Relaxed surfaces of NbOCl2 (C2)

Miller indices refer to the conventional cell with roughly a = 13.5 Å, b = 3.9 Å, c = 6.7 Å, beta = 105.0°. A slab's termination, or an adsorbate's site, needn't be the most stable one. Unless it was free, the lattice is the bulk crystal's, which may come from another functional.

A (100) slab (12 Cl, 6 Nb and 6 O atoms), relaxed in r2SCAN+rVV10:
24
Lattice="3.8726 0 0 0 6.6977 0 0 0 31.0791" pbc="T T F"
Cl 3.732 6.562 7.378
Cl 3.705 3.22 7.649
Nb 0.005 1.334 9.325
O 1.813 1.396 9.32
O 1.812 5.036 9.342
Nb 0.003 5.099 9.327
Cl 3.707 3.21 11.006
Cl 3.728 6.573 11.268
Cl 1.793 4.819 13.598
Cl 1.771 1.487 13.86
Nb 1.941 3.361 15.543
Nb 1.941 6.295 15.536
O 3.751 6.36 15.524
O 3.751 3.296 15.555
Cl 1.771 1.472 17.219
Cl 1.793 4.838 17.481
Cl 3.728 3.084 19.811
Cl 3.707 6.446 20.073
O 1.812 4.62 21.738
Nb 0.005 1.624 21.754
O 1.813 1.563 21.759
Nb 0.003 4.557 21.752
Cl 3.705 6.436 23.431
Cl 3.732 3.094 23.702
